Relaxed point defects in Ag2CdGeS4 (Pna21)

Each is one defect in a periodic cell, named by the atoms that it adds and removes. Nearby atoms may have rearranged, and its site needn't be the most stable one. Unless it was free, the lattice is the bulk crystal's, which may come from another functional.

Fe in place of one Ge atom (Ag16Cd8FeGe7S32, charge +1, atomic moments summing to 2.8 μB), loosely relaxed in r2SCAN:
64
Lattice="0 8.0412 -6.6386 0 8.0412 6.6386 13.8207 0 0" pbc="T T T"
S 2.21 7.845 -5.931
S 9.165 7.937 -5.928
Ag 2.245 8.062 -3.466
Ag 12.712 6.097 -3.354
Cd 9.093 8.134 -3.378
Ag 5.887 5.957 -3.346
Ge 5.665 10.004 -3.342
Ge 12.595 10.129 -3.327
S 4.63 3.819 -2.646
S 11.555 3.908 -2.619
S 4.649 8.136 -2.632
S 11.553 8.273 -2.615
S 0.877 10.006 -2.573
S 7.757 10.125 -2.554
S 4.638 11.863 -2.618
S 11.594 11.991 -2.588
S 1.236 6.018 -2.29
S 8.186 6.051 -2.242
Ag 4.725 4.026 -0.144
Cd 11.612 4.116 -0.067
Ge 1.237 5.974 -0.058
Cd 4.727 7.94 -0.08
Ag 11.621 8.089 -0.112
Ag 4.617 11.993 -0.094
Ag 1.053 1.944 -0.009
Ag 7.958 2.087 0.005
Ge 8.162 6.092 -0.013
Ag 1.077 9.965 -0.038
Ag 7.968 10.111 0.005
Cd 11.646 12.212 -0.017
Fe 1.253 14.04 -0.021
Ge 8.133 14.126 -0.021
Cd 4.669 15.997 -0.049
S 2.199 12.173 0.637
S 2.282 4.132 0.655
S 9.179 4.224 0.71
S 12.97 6.106 0.734
S 2.277 7.815 0.695
S 9.194 7.944 0.714
S 9.183 12.27 0.695
S 6.032 13.991 0.741
S 6.07 5.969 0.77
S 13.037 14.19 0.789
S 5.638 1.982 1.066
S 12.563 2.047 1.079
S 5.649 10.01 1.072
S 12.602 10.109 1.083
Cd 2.214 3.952 3.193
Ag 9.161 4.024 3.223
Ag 2.145 7.95 3.192
Cd 2.201 11.983 3.198
Ag 9.106 12.033 3.201
Ag 5.849 5.979 3.326
Ag 12.851 6.083 3.268
Cd 9.119 8.12 3.27
Ge 5.646 9.981 3.306
Ge 12.607 10.1 3.317
S 4.597 8.132 4.029
S 11.591 8.229 4.032
S 0.891 9.984 4.079
S 7.739 10.096 4.09
S 1.271 5.957 4.442
S 8.167 6.053 4.391
Ag 11.599 8.023 6.562

Co in place of one Ge atom (Ag16Cd8CoGe7S32, charge -1, atomic moments summing to 3.5 μB), relaxed in r2SCAN:
64
Lattice="0 8.0412 -6.6386 0 8.0412 6.6386 13.8207 0 0" pbc="T T T"
S 2.284 7.828 -5.94
S 9.18 7.929 -5.942
Ag 2.21 8.069 -3.48
Ag 5.849 5.954 -3.366
Ag 12.743 6.096 -3.362
Cd 9.11 8.133 -3.392
Ge 5.674 10.002 -3.345
Ge 12.589 10.122 -3.327
S 4.644 3.807 -2.621
S 11.544 3.906 -2.599
S 4.653 8.144 -2.625
S 11.546 8.262 -2.616
S 7.773 10.123 -2.567
S 4.627 11.841 -2.624
S 11.577 11.979 -2.603
S 0.854 9.999 -2.549
S 1.266 5.997 -2.278
S 8.162 6.065 -2.246
Ag 4.697 3.999 -0.115
Cd 11.646 4.106 -0.055
Ge 1.256 5.969 -0.058
Cd 4.715 7.968 -0.075
Ag 11.619 8.057 -0.113
Ag 4.591 12.033 -0.091
Ag 1.083 1.885 0.035
Ag 8.006 2.079 -0.023
Ge 8.149 6.093 -0.016
Ag 1.05 10.017 0.015
Ag 7.974 10.103 -0.014
Cd 11.662 12.22 -0.029
Co 1.26 14.018 -0.015
Ge 8.131 14.125 -0.022
S 2.267 4.119 0.683
S 9.192 4.24 0.696
S 12.982 6.099 0.735
S 2.272 7.836 0.662
S 9.186 7.936 0.711
S 2.226 12.148 0.715
S 9.174 12.264 0.669
S 6.033 14.009 0.722
S 6.057 5.974 0.758
S 12.999 14.13 0.776
S 5.703 1.985 1.069
S 12.553 2.035 1.082
S 5.668 10.026 1.071
S 12.543 10.088 1.093
Cd 2.159 3.995 3.243
Ag 9.166 4.036 3.217
Ag 2.13 7.981 3.165
Cd 2.194 11.954 3.19
Ag 9.126 12.081 3.175
Ag 5.811 5.964 3.324
Ag 12.868 6.106 3.29
Cd 9.126 8.126 3.271
Ge 5.661 9.984 3.302
Ge 12.594 10.104 3.32
S 4.61 8.15 4.01
S 11.567 8.234 4.027
S 0.856 9.989 4.11
S 7.766 10.115 4.066
S 1.281 6 4.412
S 8.148 6.061 4.384
Ag 11.644 7.981 6.548
Cd 4.646 7.983 6.589

Co in place of one Ge atom (Ag16Cd8CoGe7S32, charge +1), relaxed in r2SCAN:
64
Lattice="0 8.0412 -6.6386 0 8.0412 6.6386 13.8207 0 0" pbc="T T T"
S 2.218 7.767 -5.958
S 9.184 7.941 -5.939
Ag 2.219 8.077 -3.498
Ag 5.873 5.975 -3.354
Ag 12.733 6.107 -3.405
Cd 9.087 8.15 -3.384
Ge 5.642 10.018 -3.333
Ge 12.596 10.127 -3.346
S 4.611 3.839 -2.638
S 11.558 3.934 -2.636
S 4.623 8.151 -2.627
S 11.563 8.261 -2.642
S 0.882 10.025 -2.581
S 7.74 10.137 -2.556
S 4.625 11.886 -2.601
S 11.582 11.982 -2.615
S 1.236 6.044 -2.281
S 8.177 6.067 -2.25
Ag 4.694 4.047 -0.133
Cd 11.619 4.1 -0.079
Cd 4.712 7.957 -0.072
Ag 11.611 8.075 -0.135
Ag 4.552 12.011 -0.066
Cd 4.689 16 -0.056
Ag 11.633 16.012 -0.057
Ag 1.105 1.91 -0.008
Ag 7.946 2.085 0.013
Ge 1.228 5.988 -0.047
Ge 8.156 6.101 -0.021
Ag 1.071 10.018 -0.043
Ag 7.954 10.114 0.004
Cd 11.643 12.183 -0.046
Co 1.249 14.061 -0.02
Ge 8.142 14.129 -0.031
S 2.154 12.274 0.647
S 2.264 4.152 0.701
S 9.18 4.232 0.691
S 12.959 6.104 0.742
S 2.258 7.838 0.708
S 9.187 7.954 0.707
S 9.191 12.273 0.689
S 6.043 13.992 0.733
S 13.102 14.141 0.732
S 6.064 5.985 0.766
S 5.615 1.998 1.073
S 12.594 2.03 1.059
S 5.625 10.042 1.072
S 12.594 10.093 1.076
Ag 9.145 4.029 3.204
Ag 2.118 7.953 3.203
Cd 2.182 12.011 3.207
Ag 9.101 12.047 3.202
Cd 2.188 4.024 3.253
Ag 5.845 5.994 3.323
Ag 12.837 6.113 3.27
Cd 9.107 8.136 3.263
Ge 5.631 10.004 3.31
Ge 12.597 10.114 3.312
S 4.587 8.15 4.024
S 11.572 8.256 4.043
S 0.882 10.006 4.08
S 7.726 10.11 4.09
S 8.17 6.062 4.381
S 1.203 6.034 4.52

Co in place of one Ge atom (Ag16Cd8CoGe7S32, charge +3, atomic moments summing to 1.7 μB), relaxed in r2SCAN:
64
Lattice="0 8.0412 -6.6386 0 8.0412 6.6386 13.8207 0 0" pbc="T T T"
S 2.229 7.78 -5.929
S 9.167 7.896 -5.926
Ag 2.24 8.098 -3.487
Ag 5.892 5.982 -3.372
Ag 12.706 6.107 -3.399
Cd 9.099 8.116 -3.367
Ge 5.668 10.024 -3.342
Ge 12.614 10.114 -3.34
S 4.648 3.843 -2.625
S 11.573 3.91 -2.623
S 4.648 8.153 -2.639
S 11.571 8.261 -2.611
S 0.904 10.031 -2.565
S 7.768 10.129 -2.56
S 4.645 11.888 -2.593
S 11.617 11.989 -2.609
S 1.228 6.054 -2.306
S 8.176 6.028 -2.249
Ag 4.694 4.041 -0.124
Cd 11.627 4.074 -0.056
Ge 1.225 5.987 -0.064
Cd 4.711 7.959 -0.08
Ag 11.59 8.092 -0.1
Ag 4.547 12.011 -0.065
Ag 11.596 16.006 -0.055
Ag 1.125 1.909 -0.017
Ag 7.964 2.041 -0.032
Ge 8.167 6.067 -0.017
Ag 1.092 10.009 -0.036
Ag 7.94 10.069 -0.027
Cd 11.617 12.16 -0.029
Co 1.231 14.059 -0.013
Ge 8.124 14.086 -0.025
S 2.151 12.245 0.647
S 2.265 4.147 0.688
S 9.179 4.19 0.703
S 12.953 6.107 0.732
S 2.257 7.83 0.718
S 9.179 7.932 0.721
S 9.164 12.223 0.699
S 6.018 13.99 0.737
S 6.065 5.98 0.758
S 13.058 14.142 0.757
S 5.652 2.016 1.061
S 12.618 1.996 1.062
S 5.626 10.05 1.061
S 12.635 10.089 1.081
Cd 2.212 4.022 3.241
Ag 9.183 4.021 3.206
Ag 12.855 6.095 3.249
Ag 2.143 7.941 3.218
Cd 2.215 12.011 3.227
Ag 9.132 12.038 3.202
Ag 5.849 5.985 3.278
Cd 9.119 8.092 3.285
Ge 5.643 9.997 3.302
Ge 12.616 10.093 3.323
S 4.604 8.139 4.026
S 11.597 8.228 4.061
S 0.906 9.996 4.092
S 7.746 10.093 4.072
S 8.151 6.016 4.384
S 1.196 6.042 4.503
Cd 4.698 7.984 6.582

Co in place of one Ge atom (Ag16Cd8CoGe7S32, charge -3, atomic moments summing to 3.4 μB), relaxed in r2SCAN:
64
Lattice="0 8.0412 -6.6386 0 8.0412 6.6386 13.8207 0 0" pbc="T T T"
S 9.175 7.956 -6.013
S 2.282 7.846 -5.911
Ag 2.229 8.055 -3.458
Cd 9.109 8.122 -3.464
Ag 5.881 5.953 -3.399
Ag 12.729 6.068 -3.35
Ge 5.673 9.989 -3.324
Ge 12.601 10.107 -3.324
S 4.644 3.824 -2.622
S 11.535 3.881 -2.579
S 4.666 8.129 -2.594
S 11.535 8.265 -2.619
S 7.775 10.105 -2.566
S 4.617 11.816 -2.607
S 11.585 11.958 -2.597
S 0.861 9.989 -2.541
S 8.202 6.058 -2.408
S 1.253 5.995 -2.263
Ag 4.684 3.99 -0.118
Ag 11.604 8.06 -0.115
Ag 4.622 12.021 -0.082
Ge 8.146 14.136 -0.057
Ag 1.121 1.87 0.018
Ag 7.979 2.113 -0.019
Cd 11.614 4.058 -0.026
Ge 1.226 5.97 -0.045
Ge 8.128 6.108 -0.029
Cd 4.674 7.937 -0.031
Ag 1.063 10.078 0.013
Ag 7.968 10.082 -0.019
Cd 11.691 12.236 -0.026
Co 1.251 14.012 0.005
Cd 4.615 16.022 -0.02
S 9.179 12.262 0.598
S 2.237 4.118 0.681
S 9.221 4.153 0.749
S 12.946 6.082 0.729
S 2.212 7.859 0.652
S 2.28 12.135 0.721
S 6.048 14.013 0.678
S 5.92 5.955 0.831
S 9.236 8.046 0.776
S 12.966 14.143 0.809
S 5.689 1.977 1.088
S 12.603 2.015 1.089
S 5.671 10.007 1.083
S 12.552 10.09 1.093
Ag 9.149 12.069 3.099
Cd 2.14 4.01 3.24
Ag 9.164 4.035 3.242
Ag 2.152 7.975 3.158
Cd 2.189 11.967 3.169
Ag 12.889 6.09 3.302
Cd 9.152 8.177 3.274
Ge 5.667 10 3.311
Ge 12.603 10.102 3.316
Ag 5.782 5.978 3.355
S 4.608 8.186 4.04
S 11.592 8.234 4.032
S 0.865 9.999 4.101
S 7.764 10.148 4.08
S 8.148 6.089 4.348
S 1.311 6 4.389
Ag 11.655 7.981 6.55

Co in place of one Ge atom (Ag16Cd8CoGe7S32, charge -2, atomic moments summing to 2.7 μB), relaxed in r2SCAN:
64
Lattice="0 8.0412 -6.6386 0 8.0412 6.6386 13.8207 0 0" pbc="T T T"
S 2.267 7.861 -5.929
S 9.174 7.94 -5.943
Ag 2.219 8.068 -3.48
Ag 5.831 5.947 -3.377
Ag 12.761 6.071 -3.362
Cd 9.12 8.132 -3.397
Ge 5.675 10 -3.34
Ge 12.583 10.114 -3.331
S 4.648 3.8 -2.61
S 11.534 3.897 -2.587
S 4.666 8.143 -2.604
S 11.544 8.25 -2.617
S 7.779 10.119 -2.567
S 4.623 11.828 -2.626
S 11.558 11.962 -2.609
S 0.838 9.985 -2.542
S 1.277 5.995 -2.268
S 8.148 6.068 -2.253
Ag 4.694 3.988 -0.103
Cd 11.662 4.102 -0.053
Ge 1.258 5.97 -0.054
Cd 4.703 7.976 -0.056
Ag 11.629 8.049 -0.119
Ag 4.61 12.038 -0.091
Ag 1.084 1.892 0.032
Ag 8.007 2.086 -0.027
Ge 8.145 6.093 -0.021
Ag 1.062 10.043 0.026
Ag 7.99 10.112 -0.017
Cd 11.681 12.251 -0.034
Co 1.251 14.011 0.006
Ge 8.131 14.134 -0.023
Cd 4.601 16.023 -0.033
S 2.264 4.117 0.68
S 9.193 4.246 0.692
S 12.981 6.096 0.747
S 2.261 7.847 0.656
S 9.186 7.931 0.709
S 2.268 12.122 0.713
S 9.176 12.274 0.666
S 6.037 14.017 0.714
S 6.057 5.973 0.763
S 12.963 14.152 0.798
S 5.715 1.977 1.072
S 12.539 2.028 1.077
S 5.695 10.022 1.074
S 12.519 10.089 1.079
Cd 2.124 3.999 3.243
Ag 9.154 4.036 3.211
Ag 2.135 7.98 3.164
Cd 2.184 11.953 3.16
Ag 9.13 12.088 3.17
Ag 5.794 5.96 3.34
Ag 12.904 6.088 3.319
Cd 9.133 8.131 3.269
Ge 5.669 9.985 3.303
Ge 12.587 10.102 3.305
S 4.621 8.159 4.016
S 11.563 8.229 4.003
S 0.84 9.995 4.102
S 7.777 10.122 4.065
S 1.323 5.996 4.392
S 8.144 6.068 4.379
Ag 11.641 7.974 6.52

Co in place of one Ge atom (Ag16Cd8CoGe7S32, atomic moments summing to 4.3 μB), relaxed in r2SCAN:
64
Lattice="0 8.0412 -6.6386 0 8.0412 6.6386 13.8207 0 0" pbc="T T T"
S 2.264 7.82 -5.952
S 9.174 7.93 -5.934
Ag 2.234 8.084 -3.492
Ag 12.724 6.093 -3.37
Cd 9.1 8.138 -3.383
Ag 5.876 5.956 -3.349
Ge 5.668 10.003 -3.332
Ge 12.597 10.118 -3.331
S 4.639 3.815 -2.63
S 11.548 3.904 -2.606
S 4.652 8.14 -2.622
S 11.553 8.263 -2.619
S 0.874 10.012 -2.563
S 7.764 10.128 -2.554
S 4.622 11.857 -2.619
S 11.586 11.98 -2.61
S 1.255 6.012 -2.298
S 8.18 6.061 -2.239
Ag 4.707 4.012 -0.129
Cd 11.638 4.1 -0.058
Ge 1.246 5.978 -0.072
Cd 4.726 7.95 -0.072
Ag 11.618 8.078 -0.111
Ag 4.595 12.025 -0.096
Ag 1.093 1.903 0.015
Ag 7.983 2.078 -0.003
Ge 8.159 6.092 -0.009
Ag 1.082 10.015 -0.01
Ag 7.956 10.094 0
Cd 11.622 12.198 -0.04
Co 1.246 14.023 -0.018
Ge 8.128 14.124 -0.016
Cd 4.681 16.024 -0.046
S 2.273 4.134 0.666
S 9.193 4.232 0.698
S 12.977 6.103 0.724
S 2.275 7.83 0.671
S 9.192 7.94 0.717
S 2.217 12.176 0.7
S 9.163 12.26 0.687
S 6.03 14.004 0.738
S 6.068 5.97 0.768
S 13.01 14.133 0.765
S 5.674 1.996 1.08
S 12.575 2.027 1.076
S 5.645 10.022 1.076
S 12.582 10.105 1.083
Cd 2.18 3.988 3.208
Ag 9.156 4.031 3.213
Ag 2.142 7.958 3.176
Cd 2.199 11.957 3.217
Ag 9.116 12.059 3.195
Ag 5.832 5.973 3.329
Ag 12.843 6.099 3.273
Cd 9.118 8.123 3.274
Ge 5.653 9.983 3.306
Ge 12.597 10.104 3.313
S 4.603 8.143 4.024
S 11.576 8.233 4.025
S 0.868 9.974 4.09
S 7.75 10.105 4.082
S 1.248 5.99 4.437
S 8.159 6.056 4.393
Ag 11.627 7.988 6.557

Co in place of one Ge atom (Ag16Cd8CoGe7S32, charge +2, atomic moments summing to 0.9 μB), loosely relaxed in r2SCAN:
64
Lattice="0 8.0412 -6.6386 0 8.0412 6.6386 13.8207 0 0" pbc="T T T"
S 2.204 7.767 -5.945
S 9.178 7.926 -5.939
Ag 2.223 8.088 -3.496
Ag 12.715 6.121 -3.394
Cd 9.081 8.145 -3.385
Ag 5.884 5.981 -3.348
Ge 5.648 10.02 -3.336
Ge 12.605 10.129 -3.341
S 4.619 3.848 -2.636
S 11.558 3.93 -2.634
S 4.625 8.151 -2.637
S 11.557 8.271 -2.633
S 0.894 10.036 -2.579
S 7.744 10.136 -2.556
S 4.632 11.894 -2.602
S 11.603 12 -2.616
S 1.228 6.049 -2.294
S 8.182 6.061 -2.248
Ag 4.702 4.046 -0.132
Cd 11.609 4.101 -0.072
Ge 1.227 5.991 -0.052
Cd 4.723 7.955 -0.082
Ag 11.604 8.091 -0.128
Ag 4.552 12.012 -0.069
Ag 1.104 1.91 -0.009
Ag 7.952 2.075 0.011
Ge 8.161 6.1 -0.02
Ag 1.064 10.003 -0.041
Ag 7.936 10.101 0.001
Cd 11.62 12.179 -0.039
Co 1.236 14.058 -0.02
Ge 8.129 14.115 -0.032
S 2.139 12.259 0.626
S 2.268 4.151 0.685
S 9.177 4.228 0.7
S 12.956 6.112 0.732
S 2.266 7.836 0.705
S 9.186 7.96 0.713
S 9.172 12.258 0.692
S 6.027 13.994 0.74
S 13.086 14.147 0.748
S 6.067 5.986 0.763
S 5.624 2.003 1.07
S 12.596 2.027 1.063
S 5.614 10.046 1.074
S 12.612 10.1 1.084
Cd 2.208 4.024 3.234
Ag 9.154 4.028 3.213
Ag 2.126 7.946 3.201
Cd 2.2 12.012 3.207
Ag 9.102 12.045 3.204
Ag 5.851 5.994 3.311
Ag 12.849 6.115 3.26
Cd 9.1 8.13 3.268
Ge 5.624 10.005 3.313
Ge 12.607 10.113 3.324
S 4.585 8.14 4.025
S 11.586 8.246 4.047
S 0.896 10.002 4.085
S 7.721 10.109 4.089
S 8.167 6.054 4.381
S 1.199 6.038 4.519
Cd 4.689 7.971 6.582
Ag 11.62 7.973 6.574
